Relaxed structures: Fm-3m Pt(110) on P2/c LuTaO4(010)

7 cells of Pt(110) on 3 of LuTaO4(010), with [1-1-1] along [101]; the film is strained by +4.2% and −2.7% in the plane and −0.5% along its normal. The learned potential PET-MAD placed the film on the substrate, for up to three pairs of terminations. DFT then relaxed up to 6 Å on each side of the interface, with the rest of the substrate held and the rest of the film rigid, and the same atoms of each slab alone.

The interface (Lu24O96Pt63Ta24), relaxed in r2SCAN+rVV10:
207
Lattice="-4.4925 5.1611 0 -10.5696 -5.1611 0 0 0 48" pbc="T T F"
O -8.922 -2.767 7.256
O -11.427 0.193 7.256
O -6.406 0.193 7.256
O -1.385 0.193 7.256
O -8.394 2.394 7.256
O -3.373 2.394 7.256
Lu -10.177 -1.288 8.218
Lu -5.157 -1.288 8.218
Lu -4.628 3.873 8.218
Ta -7.93 -3.87 8.343
Ta -7.402 1.291 8.343
Ta -2.382 1.291 8.343
O -11.616 -2.629 9.107
O -6.595 -2.629 9.107
O -13.755 0.048 9.105
O -8.734 0.048 9.105
O -3.713 0.048 9.105
O -6.067 2.532 9.107
O -8.973 -2.552 9.92
O -11.376 -0.03 9.921
O -6.356 -0.03 9.921
O -1.335 -0.03 9.921
O -8.445 2.609 9.92
O -3.424 2.609 9.92
Ta -12.684 -1.291 10.611
Ta -7.664 -1.291 10.611
Ta -2.643 -1.291 10.611
Lu -10.438 -3.87 10.971
Lu -9.91 1.291 10.971
Lu -4.889 1.291 10.971
O -11.517 -2.126 11.792
O -6.496 -2.126 11.792
O -13.853 -0.455 11.79
O -8.832 -0.456 11.79
O -3.812 -0.456 11.79
O -5.968 3.035 11.792
O -9.118 -3.051 12.679
O -11.229 0.47 12.679
O -6.208 0.47 12.679
O -1.188 0.47 12.679
O -8.59 2.11 12.679
O -3.569 2.11 12.679
Lu -10.174 -1.29 13.49
Lu -5.153 -1.29 13.49
Lu -4.625 3.871 13.49
Ta -7.927 -3.871 13.868
Ta -7.399 1.29 13.868
Ta -2.378 1.29 13.868
O -11.637 -2.58 14.579
O -6.616 -2.58 14.579
O -13.731 -0.001 14.579
O -8.71 -0.001 14.579
O -3.69 -0.001 14.579
O -6.088 2.581 14.579
O -8.974 -2.581 15.295
O -11.373 0.001 15.295
O -6.352 0.001 15.295
O -1.331 0.001 15.295
O -8.446 2.58 15.295
O -3.425 2.58 15.295
Ta -12.684 -1.29 16.007
Ta -7.663 -1.29 16.007
Ta -2.642 -1.29 16.007
Lu -10.438 -3.871 16.385
Lu -9.909 1.29 16.385
Lu -4.889 1.29 16.385
O -11.493 -2.11 17.196
O -6.472 -2.11 17.196
O -13.875 -0.47 17.196
O -8.854 -0.47 17.196
O -3.833 -0.47 17.196
O -5.944 3.051 17.196
O -9.118 -3.051 18.052
O -11.229 0.47 18.052
O -6.208 0.47 18.052
O -1.188 0.47 18.052
O -8.59 2.11 18.052
O -3.569 2.11 18.052
Lu -10.174 -1.29 18.863
Lu -5.153 -1.29 18.863
Lu -4.625 3.871 18.863
Ta -7.927 -3.871 19.241
Ta -7.399 1.29 19.241
Ta -2.378 1.29 19.241
O -11.637 -2.58 19.952
O -6.616 -2.58 19.952
O -13.731 -0.001 19.952
O -8.71 -0.001 19.952
O -3.69 -0.001 19.952
O -6.088 2.581 19.952
O -8.974 -2.581 20.669
O -11.373 0.001 20.669
O -6.352 0.001 20.669
O -1.331 0.001 20.669
O -8.446 2.58 20.669
O -3.425 2.58 20.669
Ta -12.684 -1.29 21.38
Ta -7.663 -1.29 21.38
Ta -2.642 -1.29 21.38
Lu -10.438 -3.871 21.758
Lu -9.909 1.29 21.758
Lu -4.889 1.29 21.758
O -11.493 -2.11 22.569
O -6.472 -2.11 22.569
O -13.875 -0.47 22.569
O -8.854 -0.47 22.569
O -3.833 -0.47 22.569
O -5.944 3.051 22.569
O -6.235 0.443 23.41
O -1.181 0.499 23.415
O -8.611 2.107 23.424
O -3.551 2.115 23.397
O -9.102 -3.051 23.468
O -11.227 0.45 23.508
Lu -5.15 -1.285 24.248
Lu -4.609 3.882 24.233
Lu -10.178 -1.32 24.262
Ta -7.422 1.27 24.58
Ta -2.376 1.313 24.605
Ta -12.423 1.286 24.657
O -6.132 2.585 25.176
O -6.622 -2.589 25.339
O -11.666 -2.539 25.348
O -13.696 -0.007 25.338
O -8.738 -0.004 25.329
O -3.68 0.015 25.283
O -6.309 -0.034 26.044
O -1.246 -0.032 25.98
O -3.53 2.613 25.995
O -9.015 -2.525 26.125
O -8.463 2.603 26.075
O -11.408 -0.024 26.292
Ta -7.008 3.81 26.691
Ta -7.661 -1.256 26.816
Ta -12.812 -1.295 26.879
Lu -9.9 1.31 27.044
Lu -10.482 -3.799 27.105
Lu -4.829 1.195 27.057
O -12.208 -2.823 27.85
O -14.188 -0.455 27.846
O -5.982 2.805 27.792
O -6.542 -2.245 27.922
O -3.391 -0.172 27.863
O -8.476 -0.025 27.947
Pt -12.043 -1.774 29.625
Pt -9.415 -2.656 29.71
Pt -11.126 1.847 29.727
Pt -5.625 0.435 29.831
Pt -8.284 1.119 29.756
Pt -4.204 4.103 29.805
Pt -2.91 -0.306 29.873
Pt -11.358 -4.066 30.977
Pt -4.741 -1.842 31.038
Pt -10.199 -0.37 31.008
Pt -12.951 0.381 31.032
Pt -6.362 2.663 31.02
Pt -7.503 -1.123 31.076
Pt -3.602 1.892 31.084
Pt -12.153 -1.844 32.388
Pt -2.719 -0.339 32.431
Pt -11.095 1.836 32.44
Pt -4.409 4.082 32.426
Pt -9.407 -2.599 32.481
Pt -5.522 0.39 32.534
Pt -8.283 1.136 32.452
Pt -11.344 -4.044 33.814
Pt -4.65 -1.841 33.826
Pt -7.46 -1.101 33.842
Pt -10.251 -0.356 33.81
Pt -13.032 0.357 33.82
Pt -3.546 1.876 33.836
Pt -6.354 2.621 33.83
Pt -9.397 -2.566 35.215
Pt -12.19 -1.829 35.215
Pt -2.715 -0.354 35.215
Pt -5.509 0.383 35.215
Pt -8.302 1.121 35.215
Pt -11.096 1.858 35.215
Pt -4.414 4.07 35.215
Pt -11.338 -4.04 36.565
Pt -4.657 -1.828 36.565
Pt -7.45 -1.091 36.565
Pt -10.244 -0.353 36.565
Pt -13.037 0.384 36.565
Pt -3.562 1.859 36.565
Pt -6.356 2.596 36.565
Pt -9.392 -2.563 37.945
Pt -12.185 -1.826 37.945
Pt -2.71 -0.351 37.945
Pt -5.504 0.386 37.945
Pt -8.297 1.123 37.945
Pt -11.091 1.861 37.945
Pt -4.409 4.073 37.945
Pt -11.334 -4.036 39.422
Pt -4.652 -1.824 39.422
Pt -7.446 -1.087 39.422
Pt -10.239 -0.35 39.422
Pt -13.033 0.388 39.422
Pt -3.558 1.862 39.422
Pt -6.351 2.6 39.422
Pt -9.388 -2.561 40.61
Pt -12.181 -1.824 40.61
Pt -2.706 -0.349 40.61
Pt -5.5 0.388 40.61
Pt -8.293 1.126 40.61
Pt -11.087 1.863 40.61
Pt -4.405 4.075 40.61

The strained slab of Fm-3m Pt(110) alone (Pt63), relaxed in r2SCAN+rVV10:
63
Lattice="-4.4925 5.1611 0 -10.5696 -5.1611 0 0 0 24" pbc="T T F"
Pt -9.383 -2.61 6.637
Pt -12.176 -1.873 6.637
Pt -2.701 -0.398 6.637
Pt -5.495 0.339 6.637
Pt -8.288 1.076 6.637
Pt -11.082 1.813 6.637
Pt -4.4 4.025 6.637
Pt -11.328 -4.085 7.802
Pt -4.647 -1.874 7.802
Pt -7.44 -1.136 7.802
Pt -10.234 -0.399 7.802
Pt -13.027 0.338 7.802
Pt -3.552 1.813 7.802
Pt -6.346 2.55 7.802
Pt -9.388 -2.612 9.296
Pt -12.182 -1.875 9.296
Pt -2.707 -0.4 9.296
Pt -5.5 0.337 9.296
Pt -8.294 1.074 9.296
Pt -11.087 1.812 9.296
Pt -4.406 4.024 9.296
Pt -11.333 -4.087 10.617
Pt -4.652 -1.875 10.617
Pt -7.445 -1.138 10.617
Pt -10.239 -0.401 10.617
Pt -13.032 0.337 10.617
Pt -3.557 1.811 10.617
Pt -6.351 2.548 10.617
Pt -9.389 -2.613 12.009
Pt -12.182 -1.875 12.009
Pt -2.707 -0.401 12.009
Pt -5.5 0.337 12.009
Pt -8.294 1.074 12.009
Pt -11.088 1.811 12.009
Pt -4.406 4.023 12.009
Pt -11.33 -4.087 13.36
Pt -4.649 -1.875 13.36
Pt -7.442 -1.137 13.36
Pt -10.236 -0.4 13.36
Pt -13.029 0.337 13.36
Pt -3.554 1.812 13.36
Pt -6.348 2.549 13.36
Pt -9.384 -2.61 14.739
Pt -12.177 -1.873 14.739
Pt -2.702 -0.398 14.739
Pt -5.496 0.339 14.739
Pt -8.289 1.077 14.739
Pt -11.083 1.814 14.739
Pt -4.401 4.026 14.739
Pt -11.326 -4.083 16.217
Pt -4.644 -1.871 16.217
Pt -7.438 -1.134 16.217
Pt -10.231 -0.397 16.217
Pt -13.025 0.341 16.217
Pt -3.55 1.815 16.217
Pt -6.343 2.553 16.217
Pt -9.38 -2.608 17.404
Pt -12.173 -1.87 17.404
Pt -2.698 -0.396 17.404
Pt -5.492 0.341 17.404
Pt -8.285 1.079 17.404
Pt -11.079 1.816 17.404
Pt -4.397 4.028 17.404
